Relaxed point defects in AsS (Pbcn)

Each is one defect in a periodic cell, named by the atoms that it adds and removes. Nearby atoms may have rearranged, and its site needn't be the most stable one. Unless it was free, the lattice is the bulk crystal's, which may come from another functional.

One interstitial Na atom (As64NaS64, charge -1), loosely relaxed in r2SCAN+rVV10:
129
Lattice="7.4808 -10.3428 0 -7.4808 -10.3428 0 0 0 -18.4633" pbc="T T T"
As 2.722 -11.729 -17.952
As 1.057 -16.709 -17.832
S -4.668 -9.222 -17.789
As 1.055 -6.577 -17.839
S 2.851 -9.488 -17.719
S 0.95 -4.241 -17.712
S 0.846 -14.474 -17.622
S -2.748 -14.43 -17.518
S -1.069 -9.272 -17.494
S 6.452 -9.287 -17.516
S -2.654 -4.087 -17.459
As -2.783 -16.57 -16.754
As -0.935 -11.352 -16.705
As 6.419 -11.375 -16.683
As -2.719 -6.212 -16.721
Na -4.682 -11.519 -16.326
S 2.897 -16.327 -15.378
S 0.919 -11.12 -15.395
S 2.882 -5.976 -15.347
S -1.019 -16.449 -15.225
S 4.647 -11.27 -15.208
S -0.994 -6.109 -15.167
S 0.581 -0.805 -15.088
S -2.503 -11.278 -14.972
As 2.838 -14.145 -14.791
As 0.901 -8.939 -14.766
As 0.829 -19.28 -14.685
As -0.956 -14.275 -14.671
As -4.644 -14.164 -14.7
As 4.656 -9.08 -14.663
As -0.938 -3.927 -14.651
As -2.766 -9.063 -14.608
As 0.974 -14.204 -13.077
As 2.755 -9.011 -13.054
As -2.81 -14.062 -12.955
As 4.644 -14.033 -12.997
As -4.726 -9.027 -13.02
As 0.962 -3.87 -13.014
As -0.99 -19.158 -12.92
As -0.884 -8.828 -12.944
S 1.024 -16.353 -12.392
S -4.794 -11.188 -12.391
S 2.718 -11.165 -12.393
S 1.02 -6.02 -12.353
S -2.862 -16.193 -12.21
S -0.845 -10.975 -12.215
S 6.552 -10.957 -12.175
S -2.865 -5.825 -12.234
As 2.774 -16.381 -10.894
As -6.541 -11.197 -10.855
As 0.987 -11.187 -10.856
As 2.776 -6.04 -10.856
S 2.745 -14.24 -10.157
S -6.472 -9.046 -10.175
S 1.016 -9.036 -10.17
S 2.75 -3.89 -10.15
S -2.894 -9.098 -10.053
S -0.83 -14.297 -9.993
S 4.566 -9.095 -10.046
S -0.834 -3.947 -9.989
As -2.708 -11.335 -9.875
As 4.735 -11.334 -9.899
As -1.025 -16.535 -9.771
As -1.016 -6.187 -9.773
As 1.032 -14.307 -8.576
As -4.743 -9.121 -8.596
As 2.733 -9.119 -8.568
As 1.029 -3.946 -8.575
S 2.876 -11.36 -8.451
S 0.848 -16.543 -8.367
S -4.579 -11.361 -8.439
S 0.853 -6.182 -8.363
S -0.983 -11.399 -8.31
S 6.456 -11.401 -8.318
S -2.742 -16.583 -8.205
S -2.722 -6.253 -8.199
As -0.936 -9.254 -7.573
As 6.48 -9.257 -7.591
As -2.753 -14.447 -7.428
As -2.748 -4.121 -7.418
S -6.643 -9.487 -6.239
S 0.899 -9.509 -6.219
S 2.881 -14.722 -6.097
S -2.693 -9.338 -6.081
S 4.701 -9.339 -6.117
S 2.89 -4.334 -6.083
S -0.994 -14.551 -5.949
S -0.993 -4.197 -5.926
As 0.941 -11.691 -5.604
As 0.887 -1.322 -5.625
As -2.766 -11.522 -5.529
As 4.654 -11.524 -5.545
As -4.641 -6.556 -5.453
As 2.854 -6.484 -5.355
As -0.969 -16.726 -5.327
As -0.901 -6.373 -5.311
As -0.886 -11.724 -3.856
As 2.791 -11.599 -3.894
As -4.71 -11.536 -3.948
As -0.958 -1.352 -3.875
As 0.969 -16.766 -3.754
As -2.815 -6.575 -3.677
As 1 -6.332 -3.652
As 4.667 -6.451 -3.581
S -4.791 -9.359 -3.338
S 2.764 -9.469 -3.151
S 6.528 -9.538 -3.181
S 1.01 -14.607 -3.115
S -0.786 -9.591 -3.132
S 1.068 -4.146 -3.055
S -2.875 -4.423 -2.996
S -2.829 -14.621 -2.949
As -6.536 -9.346 -1.817
As 0.973 -9.486 -1.669
As 2.78 -14.573 -1.625
As 2.798 -4.313 -1.467
S 0.862 -1.236 -1.468
S -2.85 -11.49 -1.286
S 0.987 -11.683 -1.031
S 2.775 -16.72 -0.931
S -0.845 -16.735 -0.776
S 4.596 -11.639 -0.845
S -0.826 -6.449 -0.835
S 2.75 -6.864 -0.743
As -0.998 -14.485 -0.638
As 4.688 -9.373 -0.648
As -2.897 -9.252 -0.585
As -0.927 -4.211 -0.615
As -4.735 -12.289 -0.44

One interstitial Na atom (As64NaS64, atomic moments summing to 0.6 μB), loosely relaxed in r2SCAN+rVV10:
129
Lattice="7.4808 -10.3428 0 -7.4808 -10.3428 0 0 0 -18.4633" pbc="T T T"
As 2.714 -11.555 -17.934
As 1.058 -16.699 -17.804
S -4.66 -9.407 -17.798
As 0.994 -6.451 -17.822
S 2.919 -9.322 -17.71
S 0.878 -4.182 -17.652
S 0.851 -14.454 -17.604
S -2.741 -14.407 -17.47
S 6.506 -9.262 -17.518
S -1.078 -9.237 -17.513
S -2.709 -4.041 -17.454
As -2.761 -16.534 -16.682
As -0.918 -11.312 -16.702
As 6.429 -11.349 -16.666
As -2.76 -6.174 -16.699
Na -4.664 -11.702 -16.199
S 0.945 -11.052 -15.415
S 2.877 -16.274 -15.346
S 2.877 -5.955 -15.319
S -1.009 -16.42 -15.18
S 4.647 -11.225 -15.217
S -1.011 -6.079 -15.176
S -6.893 -11.112 -15.088
S -2.466 -11.236 -14.966
As 0.837 -19.249 -14.658
As 2.829 -14.095 -14.736
As 0.911 -8.885 -14.741
As -4.648 -14.165 -14.615
As -0.96 -14.24 -14.62
As -2.759 -9.03 -14.582
As 4.676 -9.042 -14.638
As -0.951 -3.9 -14.62
As 0.967 -14.189 -13.023
As 4.644 -14.026 -12.954
As -4.72 -9.016 -12.998
As 2.769 -8.988 -13.035
As 0.938 -3.869 -12.965
As -0.979 -19.155 -12.889
As -2.808 -14.064 -12.892
As -0.876 -8.817 -12.919
S 1.018 -16.349 -12.377
S -4.787 -11.187 -12.404
S 2.726 -11.149 -12.403
S 1.009 -6.026 -12.337
S -2.863 -16.206 -12.188
S -0.83 -10.972 -12.222
S 6.56 -10.963 -12.179
S -2.87 -5.829 -12.227
As 2.771 -16.39 -10.879
As -6.533 -11.211 -10.858
As 0.998 -11.189 -10.859
As 2.768 -6.055 -10.836
S -6.466 -9.06 -10.178
S 1.025 -9.04 -10.167
S 2.743 -14.248 -10.147
S -2.89 -9.109 -10.064
S 2.743 -3.905 -10.136
S -0.836 -14.308 -9.984
S 4.576 -9.1 -10.046
S -0.845 -3.956 -9.985
As -2.707 -11.348 -9.9
As 4.738 -11.34 -9.917
As -1.017 -16.548 -9.775
As -1.026 -6.199 -9.786
As 1.028 -14.316 -8.569
As -4.736 -9.14 -8.6
As 2.742 -9.129 -8.567
As 1.015 -3.963 -8.566
S -4.572 -11.38 -8.456
S 2.885 -11.37 -8.458
S 0.849 -16.552 -8.36
S 0.841 -6.201 -8.369
S -0.979 -11.417 -8.337
S 6.464 -11.421 -8.338
S -2.739 -16.605 -8.21
S -2.739 -6.265 -8.214
As -0.936 -9.273 -7.603
As 6.497 -9.278 -7.612
As -2.759 -14.471 -7.436
As -2.767 -4.133 -7.438
S -6.629 -9.518 -6.254
S 0.896 -9.527 -6.24
S 2.874 -14.731 -6.095
S -2.692 -9.367 -6.104
S 4.725 -9.367 -6.124
S 2.878 -4.373 -6.093
S -1.011 -14.572 -5.935
S -1.008 -4.223 -5.945
As 0.899 -1.357 -5.66
As 0.945 -11.71 -5.634
As -2.753 -11.553 -5.565
As 4.669 -11.556 -5.571
As -4.648 -6.567 -5.462
As -0.955 -16.759 -5.364
As 2.838 -6.545 -5.44
As -0.947 -6.408 -5.374
As -4.693 -11.586 -3.986
As -0.878 -11.75 -3.884
As 2.798 -11.614 -3.923
As -0.942 -1.393 -3.904
As 0.966 -16.789 -3.759
As -2.824 -6.6 -3.691
As 4.653 -6.576 -3.663
As 0.965 -6.428 -3.749
S -4.768 -9.412 -3.366
S -0.806 -9.605 -3.173
S 6.556 -9.583 -3.198
S 2.766 -9.47 -3.222
S 1.006 -14.628 -3.118
S 1.025 -4.264 -3.101
S -2.87 -14.767 -2.953
S -2.873 -4.45 -2.985
As -6.511 -9.39 -1.857
As 0.971 -9.434 -1.767
As 2.77 -14.582 -1.63
As 2.769 -4.363 -1.574
S 0.892 -1.282 -1.453
S -2.814 -11.513 -1.277
S 0.993 -11.587 -1.027
S 2.766 -16.73 -0.908
S 2.72 -6.602 -0.857
S 4.601 -11.563 -0.844
S -0.864 -6.392 -0.777
S -0.836 -16.721 -0.741
As -0.995 -14.474 -0.579
As -2.879 -9.268 -0.603
As 4.783 -9.32 -0.644
As -1.004 -4.147 -0.588
As -4.711 -12.184 -0.365

One interstitial Cu atom (As64CuS64, charge +1), loosely relaxed in r2SCAN+rVV10:
129
Lattice="7.4808 -10.3428 0 -7.4808 -10.3428 0 0 0 -18.4633" pbc="T T T"
As 1.008 -16.615 -18.078
As -4.752 -11.448 -17.876
S 0.848 -14.399 -17.789
As 2.699 -11.458 -17.845
As 0.996 -6.278 -17.787
S -4.569 -9.211 -17.696
S 2.881 -9.217 -17.679
S 0.824 -4.03 -17.648
S -2.695 -14.297 -17.544
S -1.002 -9.144 -17.519
S 6.451 -9.132 -17.543
S -2.793 -3.992 -17.476
As -2.763 -16.423 -16.803
As 6.498 -11.25 -16.764
As -0.97 -11.269 -16.742
As -2.771 -6.132 -16.743
Cu 0.963 -17.174 -15.717
S -6.592 -11.009 -15.444
S 0.87 -11.03 -15.398
S 2.914 -5.849 -15.433
S -1.025 -6.034 -15.25
S 2.942 -16.253 -15.198
S -2.725 -11.199 -15.241
S 4.765 -11.195 -15.245
S -1.057 -16.365 -15.134
As -4.638 -14.026 -14.743
As 2.813 -14.04 -14.666
As 0.916 -8.873 -14.717
As -0.967 -3.851 -14.661
As 0.91 -19.27 -14.588
As -0.932 -14.152 -14.61
As -2.777 -9.032 -14.625
As 4.696 -9.029 -14.631
As 0.96 -3.855 -13.059
As 0.956 -14.195 -12.957
As -4.653 -9.048 -12.961
As 2.782 -9.034 -13.019
As -0.95 -19.246 -12.886
As -2.832 -14.031 -12.949
As 4.67 -14.04 -12.925
As -0.9 -8.88 -12.942
S 1.028 -6.029 -12.47
S 1.018 -16.376 -12.385
S -4.747 -11.225 -12.42
S 2.728 -11.212 -12.44
S -2.871 -16.196 -12.288
S 6.618 -11.072 -12.282
S -0.864 -11.044 -12.285
S -2.852 -5.853 -12.236
As 2.788 -16.445 -10.885
As -6.508 -11.285 -10.908
As 0.974 -11.281 -10.932
As 2.767 -6.096 -10.945
S -6.477 -9.149 -10.175
S 1.006 -9.147 -10.18
S 2.736 -3.966 -10.186
S 2.741 -14.31 -10.147
S -0.849 -14.378 -10.008
S -2.891 -9.207 -10.026
S 4.588 -9.212 -10.025
S -0.832 -4.039 -10.027
As -2.719 -11.451 -9.853
As -1.028 -16.619 -9.829
As 4.752 -11.454 -9.846
As -1.005 -6.281 -9.849
As 1.008 -14.398 -8.578
As -4.75 -9.228 -8.598
As 2.723 -9.229 -8.605
As 1.021 -4.057 -8.601
S 0.835 -16.641 -8.412
S -4.586 -11.47 -8.437
S 2.892 -11.471 -8.429
S 0.859 -6.298 -8.431
S -2.758 -16.698 -8.271
S -1.001 -11.532 -8.282
S 6.479 -11.533 -8.282
S -2.724 -6.361 -8.277
As -2.788 -14.568 -7.502
As -0.965 -9.4 -7.517
As 6.505 -9.401 -7.513
As -2.75 -4.226 -7.519
S 2.884 -14.814 -6.181
S -6.611 -9.641 -6.174
S 0.876 -9.644 -6.174
S 2.858 -4.468 -6.148
S -1.029 -14.65 -6.009
S -2.727 -9.48 -6.025
S 4.747 -9.487 -6.019
S -0.99 -4.312 -6.026
As 0.912 -11.812 -5.524
As -4.64 -6.642 -5.544
As 2.82 -6.638 -5.506
As -0.937 -6.493 -5.453
As 0.913 -1.465 -5.521
As -0.978 -16.831 -5.439
As -2.783 -11.658 -5.444
As 4.703 -11.668 -5.441
As 0.964 -16.841 -3.858
As -0.91 -11.822 -3.756
As -4.697 -11.666 -3.829
As 2.785 -11.673 -3.832
As -2.817 -6.65 -3.774
As 0.953 -6.511 -3.813
As 4.635 -6.661 -3.738
As -0.907 -1.477 -3.749
S 1.017 -14.655 -3.28
S -4.754 -9.488 -3.236
S 2.732 -9.503 -3.221
S 0.978 -4.34 -3.186
S -0.871 -9.662 -3.085
S 6.602 -9.657 -3.082
S -2.832 -4.478 -3.125
S -2.898 -14.838 -3.046
As 2.796 -14.545 -1.821
As -6.514 -9.409 -1.753
As 0.966 -9.416 -1.735
As 2.734 -4.252 -1.705
S 2.766 -16.704 -1.069
S -6.483 -11.531 -0.966
S 0.992 -11.547 -0.961
S -0.87 -16.644 -0.938
S 2.71 -6.375 -0.905
S -2.892 -11.48 -0.824
S 4.576 -11.493 -0.786
As -1.044 -14.387 -0.731
As 4.73 -9.248 -0.654
S -0.878 -6.316 -0.732
As -2.707 -9.241 -0.65
As -1.051 -4.071 -0.578

One interstitial Cu atom (As64CuS64, charge -1), relaxed in r2SCAN+rVV10:
129
Lattice="7.4808 -10.3428 0 -7.4808 -10.3428 0 0 0 -18.4633" pbc="T T T"
As -0.842 -12.012 -18.265
As 0.91 -16.822 -18.048
As 0.93 -6.29 -17.906
S 0.778 -14.542 -17.772
S 0.811 -4.039 -17.753
As 6.657 -11.438 -17.696
S -2.778 -14.387 -17.572
S 6.495 -9.209 -17.56
S -0.949 -8.894 -17.621
S -2.791 -3.972 -17.587
S -4.49 -9.106 -17.414
S 2.867 -9.129 -17.445
As -2.773 -16.512 -16.825
As -4.516 -11.238 -16.753
As -2.793 -6.101 -16.821
As 2.845 -11.27 -16.724
Cu -0.845 -10.739 -16.317
S 2.846 -5.915 -15.472
S 2.865 -16.244 -15.439
S -6.37 -11.06 -15.381
S -1.041 -16.417 -15.288
S -1.022 -6.019 -15.316
S 4.617 -11.228 -15.227
S 1.042 -11.033 -15.177
S -2.735 -11.152 -15.132
As -4.663 -14.104 -14.803
As 2.816 -14.099 -14.773
As 1.037 -19.227 -14.74
As -0.97 -14.236 -14.744
As -0.973 -3.849 -14.732
As 4.682 -9.045 -14.634
As 1.028 -8.842 -14.578
As -2.756 -8.958 -14.535
As -0.853 -19.297 -13.057
As 0.929 -14.203 -13.101
As 0.943 -3.855 -13.114
As -2.839 -14.047 -13.041
As 4.642 -14.046 -13.016
As 2.888 -8.957 -12.858
As -4.679 -8.947 -12.909
As -0.856 -8.898 -12.884
S 0.993 -16.371 -12.479
S 1 -6.018 -12.479
S -2.889 -16.197 -12.334
S -4.699 -11.137 -12.345
S 2.8 -11.145 -12.291
S 6.656 -11.09 -12.32
S -2.887 -5.857 -12.324
S -0.815 -11.063 -12.239
As 2.748 -16.436 -10.98
As 2.756 -6.086 -10.978
As -6.485 -11.276 -10.919
As 1.02 -11.27 -10.854
S 2.721 -14.297 -10.223
S 2.724 -3.948 -10.223
S -0.86 -14.353 -10.066
S -6.513 -9.145 -10.14
S 1.004 -9.134 -10.098
S -0.858 -4.009 -10.066
S -2.892 -9.184 -9.96
As -1.039 -16.592 -9.881
S 4.622 -9.184 -9.929
As -1.038 -6.248 -9.88
As -2.726 -11.431 -9.797
As 4.774 -11.43 -9.777
As 1.006 -14.372 -8.648
As -4.783 -9.214 -8.572
As 1.008 -4.028 -8.645
S 0.82 -16.611 -8.461
As 2.737 -9.21 -8.527
S 0.824 -6.267 -8.466
S -4.601 -11.456 -8.4
S 2.912 -11.455 -8.368
S -2.76 -16.673 -8.314
S -2.761 -6.33 -8.313
S -1.014 -11.514 -8.222
S 6.492 -11.512 -8.213
As -2.795 -14.547 -7.529
As -0.982 -9.377 -7.46
As -2.793 -4.204 -7.529
As 6.516 -9.375 -7.448
S 2.84 -14.796 -6.199
S 2.831 -4.459 -6.209
S -6.6 -9.629 -6.105
S 0.891 -9.629 -6.149
S -1.049 -14.632 -6.036
S -2.771 -9.455 -5.996
S 4.744 -9.458 -5.971
S -1.037 -4.292 -6.048
As -4.69 -6.614 -5.515
As 2.786 -6.62 -5.525
As -1.002 -16.807 -5.428
As 0.904 -11.784 -5.437
As -2.801 -11.629 -5.369
As 4.714 -11.631 -5.351
As -0.993 -6.468 -5.447
As 0.87 -1.444 -5.413
As 0.911 -16.819 -3.812
As -4.723 -11.675 -3.751
As 2.788 -11.663 -3.754
As -2.863 -6.61 -3.753
As 0.914 -6.466 -3.832
As -0.927 -11.691 -3.67
As 4.6 -6.593 -3.742
As -0.936 -1.37 -3.618
S 0.966 -14.641 -3.249
S -0.844 -9.488 -3.174
S 0.954 -4.291 -3.245
S -2.953 -14.769 -3.13
S 2.766 -9.519 -3.057
S -2.912 -4.443 -3.102
S -4.792 -9.54 -3.048
S 6.583 -9.53 -3.043
As 2.717 -14.591 -1.721
As 0.877 -9.362 -1.661
As 2.719 -4.213 -1.732
As -6.584 -9.404 -1.609
S 2.723 -16.754 -1.088
S 0.994 -11.551 -1.085
S 2.673 -6.366 -1.007
S -0.877 -16.957 -0.884
S -2.678 -11.389 -0.893
S -0.916 -6.269 -0.863
S -6.545 -11.526 -0.795
As -1.036 -14.408 -0.672
As -1.054 -4.045 -0.709
S 4.752 -11.467 -0.611
As 4.649 -9.207 -0.526
As -2.689 -9.1 -0.488

One interstitial Cu atom (As64CuS64, atomic moments summing to 0.6 μB), relaxed in r2SCAN+rVV10:
129
Lattice="7.4808 -10.3428 0 -7.4808 -10.3428 0 0 0 -18.4633" pbc="T T T"
As -4.699 -12.098 -18.305
As 1.077 -16.589 -17.831
As 2.72 -11.469 -17.838
S -4.626 -8.932 -17.763
As 0.987 -6.372 -17.849
S 0.843 -14.343 -17.668
S 2.936 -9.236 -17.62
S 0.842 -4.129 -17.647
S -2.726 -14.388 -17.495
S 6.555 -9.174 -17.487
S -1.083 -9.124 -17.485
S -2.712 -3.954 -17.488
As -1.055 -11.242 -16.775
As -2.737 -16.511 -16.718
As 6.585 -11.291 -16.71
As -2.771 -6.095 -16.748
Cu -4.714 -10.694 -16.423
S 2.866 -16.191 -15.401
S 0.766 -11.065 -15.403
S 2.888 -5.921 -15.386
S -0.99 -16.384 -15.217
S 4.829 -11.23 -15.228
S -2.829 -11.136 -15.188
S -6.589 -11.033 -15.214
S -1.021 -6.037 -15.223
As 0.881 -8.896 -14.759
As -0.956 -14.2 -14.658
As -4.649 -14.093 -14.749
As 2.829 -14.033 -14.73
As 0.907 -19.173 -14.604
As 4.72 -9.049 -14.649
As -2.819 -8.945 -14.559
As -0.95 -3.865 -14.642
As 2.769 -9.042 -13.076
As 0.954 -14.189 -13.037
As -2.835 -14.053 -12.971
As 4.653 -14.035 -12.955
As 0.972 -3.858 -13.038
As -0.956 -19.211 -12.882
As -4.704 -8.986 -12.907
As -0.893 -8.855 -12.935
S 2.707 -11.211 -12.471
S 1.013 -16.362 -12.434
S -4.743 -11.176 -12.369
S 1.021 -6.026 -12.425
S -2.866 -16.202 -12.271
S -0.89 -11.02 -12.281
S -2.877 -5.852 -12.281
S 6.615 -11.035 -12.237
As 2.766 -16.43 -10.93
As -6.508 -11.265 -10.874
As 0.966 -11.269 -10.947
As 2.774 -6.094 -10.925
S 2.734 -14.297 -10.176
S 1.008 -9.132 -10.204
S 2.744 -3.963 -10.164
S -6.479 -9.129 -10.132
S -0.844 -14.367 -10.012
S -2.89 -9.182 -9.991
S 4.578 -9.197 -10.044
S -0.836 -4.024 -10.016
As 4.753 -11.438 -9.875
As -1.024 -16.607 -9.82
As -2.722 -11.425 -9.841
As -1.021 -6.265 -9.832
As 1.019 -14.381 -8.595
As -4.751 -9.213 -8.556
As 2.721 -9.224 -8.614
As 1.022 -4.045 -8.591
S 2.882 -11.465 -8.461
S 0.843 -16.62 -8.411
S -4.581 -11.456 -8.41
S 0.843 -6.286 -8.418
S -2.74 -16.687 -8.25
S -0.987 -11.508 -8.288
S 6.464 -11.518 -8.293
S -2.742 -6.338 -8.266
As -2.768 -14.556 -7.476
As -0.945 -9.372 -7.532
As 6.495 -9.382 -7.537
As -2.767 -4.206 -7.493
S 2.872 -14.799 -6.153
S -6.633 -9.618 -6.18
S 0.902 -9.625 -6.196
S 4.727 -9.463 -6.055
S 2.869 -4.463 -6.138
S -1.016 -14.639 -5.981
S -2.703 -9.449 -6.035
S -1.007 -4.293 -6.005
As 0.936 -11.79 -5.53
As -4.651 -6.618 -5.476
As 2.831 -6.633 -5.489
As 0.903 -1.442 -5.518
As -0.945 -16.819 -5.397
As -2.764 -11.626 -5.449
As 4.69 -11.636 -5.447
As -0.969 -6.472 -5.414
As 0.966 -16.804 -3.773
As -0.885 -11.787 -3.765
As -4.69 -11.626 -3.836
As 2.794 -11.643 -3.823
As 0.947 -6.495 -3.805
As -0.926 -1.44 -3.752
As -2.83 -6.601 -3.705
As 4.656 -6.647 -3.713
S -4.77 -9.442 -3.271
S 1.002 -14.618 -3.21
S 2.762 -9.48 -3.185
S 1.004 -4.328 -3.191
S -0.818 -9.624 -3.121
S 6.582 -9.629 -3.068
S -2.866 -4.429 -3.061
S -2.878 -14.833 -3.033
As 2.765 -14.499 -1.729
As -6.484 -9.382 -1.724
As 0.97 -9.397 -1.732
As 2.759 -4.321 -1.685
S -6.507 -11.574 -1.12
S -2.895 -11.413 -0.965
S 2.776 -16.62 -0.947
S 0.994 -11.522 -0.936
S 2.721 -6.461 -0.934
S -0.809 -16.663 -0.785
S 4.608 -11.493 -0.752
S -0.876 -6.328 -0.793
As -1.013 -14.426 -0.622
As 4.802 -9.252 -0.58
As -2.839 -9.129 -0.61
As -1.012 -4.08 -0.612

One interstitial C atom (As64CS64, charge +2), loosely relaxed in r2SCAN+rVV10:
129
Lattice="7.4808 -10.3428 0 -7.4808 -10.3428 0 0 0 -18.4633" pbc="T T T"
As 0.999 -16.631 -17.788
As -4.757 -11.488 -17.821
As 2.714 -11.458 -17.84
S -4.571 -9.25 -17.7
S 2.898 -9.219 -17.696
As 1.138 -6.246 -17.689
S 0.892 -14.386 -17.626
S -1.005 -9.199 -17.564
S 0.854 -4.017 -17.618
S -2.715 -3.94 -17.61
S -2.702 -14.332 -17.502
S 6.479 -9.138 -17.547
As -2.73 -6.135 -17.301
As 6.504 -11.25 -16.757
As -2.724 -16.465 -16.729
As -0.97 -11.324 -16.738
S -6.611 -11.021 -15.415
S 0.886 -11.032 -15.413
S 2.872 -5.849 -15.408
S -2.707 -11.32 -15.257
S 4.75 -11.14 -15.256
S -1.003 -16.358 -15.205
S 3.163 -16.224 -15.144
S -1.338 -6.023 -15.096
As 0.916 -19.202 -14.761
As -4.655 -14.005 -14.76
As 0.9 -8.87 -14.753
As -2.79 -9.079 -14.742
As 4.692 -8.972 -14.666
As -0.959 -3.713 -14.676
As -0.926 -14.166 -14.643
As 2.854 -13.956 -14.631
C -2.857 -6.345 -14.259
As -4.68 -9.001 -13.085
As 2.771 -8.988 -13.059
As 0.959 -3.796 -13.059
As -0.906 -19.184 -12.99
As 0.952 -14.153 -12.96
As -2.832 -13.978 -12.984
As 4.72 -13.902 -12.973
As -0.939 -8.886 -13.002
S -2.808 -5.86 -12.609
S -4.749 -11.164 -12.474
S 2.724 -11.157 -12.454
S 0.993 -5.98 -12.483
S 0.897 -16.358 -12.409
S -2.901 -16.148 -12.273
S -0.878 -11.034 -12.31
S 6.613 -10.993 -12.308
As -6.505 -11.235 -10.979
As 0.962 -11.246 -10.965
As 2.693 -6.071 -10.951
As 2.41 -16.544 -10.698
S 2.728 -14.332 -10.238
S 0.997 -9.129 -10.176
S 2.695 -3.949 -10.161
As -1.178 -16.524 -10.097
S -0.892 -14.285 -10.078
S -6.479 -9.124 -10.144
S -2.909 -9.195 -9.996
S 4.588 -9.204 -10.017
S -0.877 -4.057 -9.996
As -2.729 -11.433 -9.858
As 4.773 -11.444 -9.855
As -1.029 -6.306 -9.763
S 0.93 -16.598 -8.726
As 0.992 -14.299 -8.693
As -4.753 -9.262 -8.557
As 2.719 -9.249 -8.606
As 0.987 -4.039 -8.588
S -2.697 -16.704 -8.358
S -4.59 -11.497 -8.436
S 2.902 -11.491 -8.446
S 0.837 -6.301 -8.412
S -1.009 -11.538 -8.287
S 6.484 -11.548 -8.286
S -2.762 -6.376 -8.224
As -2.75 -14.59 -7.513
As -0.972 -9.418 -7.5
As 6.512 -9.422 -7.51
As -2.781 -4.238 -7.453
S -6.607 -9.672 -6.161
S 0.872 -9.669 -6.165
S 2.903 -4.522 -6.158
S 2.848 -14.839 -6.128
S -0.95 -14.723 -6.069
S -2.731 -9.517 -6.006
S 4.753 -9.515 -6.013
S -1.011 -4.335 -5.973
As 0.92 -11.836 -5.52
As -4.64 -6.667 -5.489
As 2.85 -6.692 -5.499
As 0.918 -1.493 -5.513
As -0.935 -16.886 -5.405
As -2.778 -11.698 -5.434
As 4.705 -11.691 -5.431
As -0.948 -6.52 -5.41
As 0.98 -16.894 -3.789
As -4.692 -11.707 -3.817
As 2.788 -11.697 -3.819
As 0.977 -6.559 -3.801
As -0.901 -11.864 -3.748
As -2.819 -6.679 -3.712
As 4.665 -6.712 -3.718
As -0.902 -1.502 -3.741
S 1.018 -14.72 -3.159
S -4.746 -9.536 -3.213
S 2.724 -9.524 -3.225
S -0.876 -9.706 -3.074
S 6.617 -9.688 -3.062
S 0.999 -4.392 -3.126
S -2.843 -14.895 -2.999
S -2.844 -4.505 -3.05
As 2.796 -14.566 -1.722
As -6.503 -9.45 -1.716
As 0.963 -9.451 -1.729
As 2.79 -4.273 -1.677
S 1.009 -11.576 -0.957
S 2.79 -16.715 -0.876
S -6.478 -11.575 -0.937
S 2.724 -6.411 -0.865
S -2.906 -11.559 -0.804
S 4.582 -11.499 -0.804
S -0.805 -16.673 -0.725
As -2.716 -9.327 -0.68
As 4.758 -9.26 -0.661
As -0.926 -4 -0.692
As -0.982 -14.401 -0.588
S -0.927 -6.29 -0.626
